Relaxed structures: amorphous Fe78B13Cr9

A learned potential made each cell by melting and quenching, and DFT then relaxed it at 0 K.

A cell of the glass, with its volume free (B12Cr9Fe76), relaxed in r2SCAN:
97
Lattice="10.3001 0 0 0 10.3001 0 0 0 10.3001" pbc="T T T"
Fe 5.489 6.661 0.156
Fe 3.177 0.99 0.629
Fe 8.75 0.75 0.663
Fe 0.579 2.015 0.919
Fe 6.814 9.37 0.908
Fe 6.986 4.782 0.988
B 1.255 4.112 1.133
Fe 3.414 5.263 1.107
Fe 0.637 9.856 1.235
Fe 10.107 7.225 1.449
Fe 6.223 1.485 1.472
B 1.979 7.109 1.484
Fe 2.878 8.974 1.547
B 4.802 10.168 1.494
Fe 8.236 2.939 1.805
Fe 2.91 3.017 1.849
Fe 9.378 5.011 1.858
Fe 7.556 7.064 1.926
Fe 5.025 8.086 1.936
Fe 5.347 3.588 2.186
B 7.696 0.426 2.439
Fe 8.901 8.983 2.577
Cr 1.256 5.577 2.744
Cr 5.393 5.887 2.847
Fe 1.946 0.789 2.896
Fe 9.507 1.239 2.933
Fe 4.421 1.527 3.026
Cr 0.88 3.156 3.063
Fe 1.254 8.252 3.219
Fe 6.054 9.812 3.263
Fe 3.244 6.971 3.376
B 0.297 10.007 3.525
Fe 7.008 2.085 3.743
Fe 3.19 4.521 3.741
Fe 7.344 4.835 3.673
Fe 9.427 6.432 3.805
Fe 3.75 9.642 3.897
B 5.08 7.938 3.998
Cr 9.288 3.546 4.124
Fe 7.346 7.589 4.414
Fe 8.021 10.145 4.537
Fe 5.13 3.64 4.719
Fe 2.903 2.218 4.818
Fe 0.473 1.497 4.886
Fe 9.783 8.689 4.916
B 8.669 1.754 5.021
Fe 5.262 6.269 5.226
Fe 1.656 9.766 5.24
Fe 5.409 1.172 5.254
Fe 1.143 4.069 5.342
Fe 1.083 6.667 5.325
Fe 3.273 7.901 5.635
Fe 5.728 8.926 5.674
Fe 7.299 3.4 5.872
B 9.071 7.12 5.871
Fe 9.274 5.146 5.986
Fe 3.166 5.318 6.051
Fe 3.581 0.333 6.317
Fe 7.352 0.931 6.435
Fe 9.529 2.829 6.571
Fe 9.78 0.349 6.841
Fe 7.199 6.361 6.755
Fe 8.064 8.742 6.8
Fe 5.412 4.576 6.923
Fe 3.483 3.126 7.144
Fe 0.612 8.545 7.055
B 1.652 0.074 7.218
Fe 1.413 2.052 7.16
Cr 4.73 7.126 7.742
Fe 5.536 9.896 7.721
Fe 5.758 2.281 7.783
B 7.889 2.319 7.794
Fe 0.867 4.475 7.773
Fe 1.982 6.669 7.768
Fe 2.876 8.895 7.982
Fe 8.232 4.322 8.099
Cr 9.592 6.652 8.107
B 9.542 9.108 8.396
Fe 3.323 0.967 8.58
Cr 7.852 0.244 8.789
Fe 3.467 5.05 8.782
Fe 9.731 2.152 8.857
Fe 6.851 8.013 8.879
Cr 6.151 4.969 9.04
Fe 0.809 0.217 9.101
Fe 2.001 3.122 9.555
Fe 0.898 8.103 9.647
Fe 5.606 0.801 9.731
Fe 7.284 2.696 9.82
Fe 4.555 9.079 9.882
B 2.489 9.545 9.911
Fe 4.591 3.082 9.978
Cr 9.69 4.117 10.049
Fe 3.133 7.278 9.997
Fe 8.279 6.322 10.072
Fe 1.196 5.769 10.19
Fe 8.945 8.694 10.281

A cell of the glass, with its volume free (B14Cr9Fe80), relaxed in r2SCAN:
103
Lattice="10.4821 0 0 0 10.4821 0 0 0 10.4821" pbc="T T T"
Fe 6.117 0.276 0.002
Fe 8.596 0.809 0.126
Fe 9.352 7.326 0.141
Fe 5.97 8.033 0.103
Cr 7.923 4.901 0.174
Fe 2.062 0.368 0.403
Fe 5.445 5.666 0.544
Fe 0.213 1.97 0.625
Fe 2.523 5.55 0.596
Fe 0.09 4.547 0.652
Fe 2.517 2.949 0.805
Cr 5.218 3.03 1.162
Fe 3.792 7.396 1.301
Fe 0.095 9.658 1.277
Fe 8.412 3.024 1.434
Cr 7.898 9.366 1.394
Fe 0.807 6.851 1.62
Fe 7.439 6.853 1.589
Fe 4.087 0.959 1.683
Fe 6.783 1.22 2.052
Fe 5.298 9.412 2.099
Fe 9.249 5.397 2.313
Cr 2.494 9.165 2.262
Fe 9.407 1.031 2.465
B 10.128 3.115 2.478
Fe 3.843 4.662 2.468
Fe 1.486 1.348 2.606
B 3.199 2.625 2.72
Fe 6.671 4.428 2.761
Fe 5.466 6.65 2.828
Fe 1.304 4.248 2.875
Fe 9.361 7.961 2.876
B 0.955 7.966 3.32
Fe 2.702 6.621 3.35
Fe 6.925 8.421 3.655
Fe 3.31 0.295 3.786
Fe 7.564 2.403 3.915
Fe 5.02 2.702 3.851
Fe 0.343 9.834 3.868
Fe 5.776 0.3 4.102
Fe 7.785 6.17 4.082
Fe 4.514 8.357 4.138
Fe 8.295 10.267 4.12
Fe 9.165 4.212 4.349
Fe 0.148 6.257 4.371
Cr 10.421 2.07 4.571
Fe 2.478 2.789 4.586
Fe 4.837 5.275 4.662
Fe 2.199 8.51 4.954
B 0.664 4.087 5.098
Fe 2.401 5.204 5.235
B 3.992 1.483 5.294
Fe 8.802 8.149 5.372
B 9.878 0.095 5.52
Fe 1.732 0.578 5.558
Fe 6.758 4.085 5.618
Fe 6.319 7.117 5.759
Fe 8.195 1.316 5.85
Fe 4.253 9.857 5.967
Fe 5.82 1.547 6.192
Fe 4.139 3.526 6.199
Fe 3.932 7.136 6.218
B 10.333 7.125 6.196
Fe 6.658 9.616 6.201
Fe 0.509 9.174 6.512
Fe 8.402 5.949 6.572
Fe 9.303 3.389 6.656
Fe 1.506 3.101 6.814
Fe 0.331 5.236 6.867
B 7.286 2.662 7.026
Fe 1.699 7.161 7.081
Fe 8.791 9.846 7.146
Fe 10.433 1.248 7.24
B 7.669 7.987 7.248
Cr 3.28 1.328 7.251
Fe 5.452 5.473 7.452
Cr 2.907 5.212 7.604
Fe 3.063 8.957 7.837
B 1.553 10.452 7.801
Fe 5.496 8.2 7.912
Fe 5.436 2.931 8.127
Fe 9.632 7.626 8.066
Fe 5.246 0.135 8.248
Fe 7.609 4.188 8.193
Fe 7.63 1.122 8.344
B 3.17 3.095 8.25
B 1.007 8.625 8.431
B 2.908 0.173 8.923
Fe 9.516 5.303 8.891
Fe 7.168 6.63 8.898
Fe 1.513 1.756 9.018
Fe 7.654 9.153 9.128
Fe 9.408 2.759 9.242
Cr 1.296 4.024 9.205
Fe 3.937 6.893 9.201
Fe 1.074 6.468 9.318
Fe 10.301 10.142 9.322
B 6.054 4.617 9.367
Fe 4.028 4.302 9.671
Fe 3.991 1.694 9.773
Fe 6.863 2.621 10.048
Fe 1.824 8.38 10.283
Cr 4.053 9.442 10.257

A cell of the glass, with its volume free (B12Cr9Fe76), relaxed in r2SCAN:
97
Lattice="10.3206 0 0 0 10.3206 0 0 0 10.3206" pbc="T T T"
Fe 7.171 3.037 0.023
Fe 0.344 3.841 0.086
Fe 2.696 5.302 0.071
Fe 2.795 8.311 0.058
B 8.619 6.875 0.295
Fe 0.425 6.603 0.408
Fe 4.553 1.805 0.499
Fe 7.042 8.55 0.597
Fe 2.482 0.466 0.686
Fe 2.57 3.029 1.19
Fe 6.824 6.197 1.219
Fe 5.104 9.849 1.213
Fe 8.652 0.378 1.348
Fe 4.45 6.775 1.311
Fe 0.773 9.014 1.314
Fe 5.333 4.133 1.353
Cr 8.992 3.007 1.559
Fe 9.024 5.409 1.899
Fe 8.846 8.096 2.03
Fe 1.08 4.661 2.129
Fe 2.133 6.889 2.055
Fe 6.363 1.76 2.268
Fe 0.793 1.811 2.357
B 4.153 2.875 2.394
Fe 3.311 8.98 2.468
B 1.742 10.271 2.592
Fe 3.426 4.885 2.743
Fe 3.602 1.038 2.768
Fe 5.786 8.192 2.931
Fe 0.077 6.79 3.215
Fe 5.623 5.655 3.335
Fe 7.477 9.871 3.262
B 5.396 0.089 3.373
Fe 7.451 3.969 3.385
Cr 10.056 10.047 3.546
Fe 8.651 1.737 3.608
Fe 7.647 6.833 3.717
Fe 10.128 3.734 3.848
Fe 3.711 7.061 3.87
Fe 2.383 3.046 3.98
Fe 5.102 3.397 4.06
Fe 1.584 8.338 4.128
Fe 2.052 0.32 4.543
Fe 1.768 5.601 4.488
Fe 6.611 1.414 4.825
Fe 9.213 8.276 4.791
Fe 4.313 9.306 4.798
Cr 9.232 5.469 4.886
Fe 4.235 1.346 5.117
Fe 0.279 1.789 5.104
Fe 5.578 7.115 5.32
Fe 6.807 4.972 5.484
Fe 3.953 5.157 5.491
Cr 6.875 9.097 5.482
B 2.305 1.912 5.833
B 7.786 6.935 5.848
Fe 8.68 0.386 5.856
Fe 8.549 3.126 5.861
B 3.479 3.195 5.855
Fe 0.476 6.824 6.116
Fe 2.883 7.614 6.223
Fe 0.553 9.43 6.205
Fe 1.262 3.862 6.315
Cr 5.644 3.122 6.498
B 2.186 5.726 6.79
Fe 2.958 10.093 6.78
Fe 5.635 0.552 7.021
B 6.804 7.629 7.122
Fe 4.912 8.55 7.202
Fe 0.942 1.338 7.339
Fe 9.001 5.5 7.25
Fe 8.96 8.023 7.304
Fe 5.547 5.971 7.406
Fe 3.509 1.911 7.524
Fe 7.626 1.727 7.858
Fe 3.503 4.324 7.869
Fe 7.203 4.187 8.048
Fe 9.383 0.036 8.089
Fe 9.65 3.132 8.201
Fe 7.07 9.375 8.233
B 3.09 8.623 8.272
Fe 0.847 5.228 8.438
Fe 3.306 6.575 8.398
Fe 1.105 7.656 8.406
Fe 5.404 2.619 8.835
Fe 7.367 6.818 8.939
Fe 1.601 9.997 8.923
B 9.522 6.725 8.996
Fe 4.25 0.019 9.08
Cr 2.056 2.713 9.157
Cr 5.201 7.912 9.507
Fe 5.418 5.202 9.597
Fe 8.691 4.943 9.787
Cr 9.306 8.816 9.824
B 3.982 3.687 9.939
Fe 6.771 0.614 10.018
Cr 10.25 1.251 10.078

A cell of the glass, with its volume free (B14Cr9Fe80), relaxed in r2SCAN:
103
Lattice="10.4785 0 0 0 10.4785 0 0 0 10.4785" pbc="T T T"
Fe 9.774 1.617 0.011
Fe 2.752 2.481 0.123
Fe 5.973 9.632 0.208
Fe 5.837 5.723 0.543
Fe 7.906 7.756 0.509
Cr 4.145 7.996 0.485
Fe 0.547 5.377 0.586
Fe 7.652 1.08 0.74
Fe 3.302 4.866 0.85
Fe 1.166 0.535 1.032
Cr 3.714 0.413 1.053
Cr 9.279 9.74 1.158
Fe 6.487 3.51 1.313
B 0.821 8.914 1.261
Fe 9.006 3.573 1.424
Fe 1.99 7.13 1.614
Fe 1.161 3.298 1.734
B 7.15 9.474 1.816
B 4.134 6.447 1.918
Fe 6.028 7.617 1.994
Fe 7.922 5.9 2.085
Fe 10.036 7.33 2.082
B 4.778 9.396 2.122
Fe 5.837 0.916 2.172
Fe 3.934 2.893 2.331
Fe 9.816 1.486 2.413
Fe 2.525 9.445 2.395
B 7.615 2.266 2.541
Fe 2.035 1.401 3.025
Fe 0.057 5.098 2.989
Fe 5.296 5.129 2.999
Fe 7.964 0.298 3.178
Fe 2.743 5.335 3.174
Fe 8.255 8.333 3.207
Fe 0.164 9.839 3.193
Fe 3.969 7.85 3.428
B 10.269 3.116 3.506
Fe 6.157 9.307 3.748
Fe 4.26 0.383 3.813
Fe 5.936 2.682 3.883
Fe 7.639 4.41 3.885
Fe 1.128 7.741 3.909
Fe 1.798 3.399 4.342
B 4.032 3.967 4.254
Fe 9.16 6.488 4.357
Fe 6.445 6.789 4.361
Fe 8.418 2.148 4.519
Fe 0.218 1.424 4.801
Fe 2.258 10.205 4.788
Fe 1.166 5.69 5.093
Fe 9.011 10.185 5.148
Fe 9.631 4.089 5.207
B 0.464 9.387 5.199
Fe 6.336 0.566 5.445
Fe 3.796 6.421 5.424
Fe 5.567 4.732 5.604
Fe 4.849 8.651 5.616
Fe 4.516 2.377 5.724
Fe 7.553 8.493 5.869
Fe 7.862 5.751 6.149
Fe 2.223 8.287 6.078
Fe 10.113 7.714 6.169
Fe 1.988 1.611 6.31
Cr 3.052 4.127 6.324
Fe 7.182 3.122 6.375
Fe 4.114 0.166 6.54
B 10.112 5.641 6.534
Cr 9.646 2.164 6.872
Fe 5.933 6.974 6.902
Cr 0.818 3.828 7.023
Fe 10.465 10.214 7.061
Fe 1.928 6.214 7.249
Fe 7.871 0.609 7.27
B 5.061 3.627 7.39
Fe 6.139 9.427 7.734
Fe 5.768 1.692 7.813
Fe 8.865 4.395 7.75
Fe 4.26 5.593 7.823
Fe 2.24 10.204 7.878
Fe 3.792 8.009 8
Fe 3.448 2.188 8.222
Fe 6.601 4.939 8.212
Fe 0.905 8.185 8.193
Cr 8.366 7.294 8.251
B 9.477 0.894 8.597
Fe 0.023 5.911 8.642
Fe 1.036 1.761 8.68
Fe 2.259 4.369 9.05
Cr 4.363 10.332 9.072
Fe 7.813 2.553 9.198
B 6.666 0.536 9.254
Fe 8.288 9.665 9.338
Fe 5.98 7.494 9.375
Cr 10.318 3.65 9.555
Fe 4.822 3.887 9.589
Fe 0.259 10.061 9.558
Fe 2.242 6.662 9.655
B 2.39 0.569 9.779
B 4.245 6.088 9.763
Fe 8.267 5.312 10.161
Fe 2.264 8.996 10.199
Fe 10.353 7.685 10.274
Fe 5.339 1.775 10.357
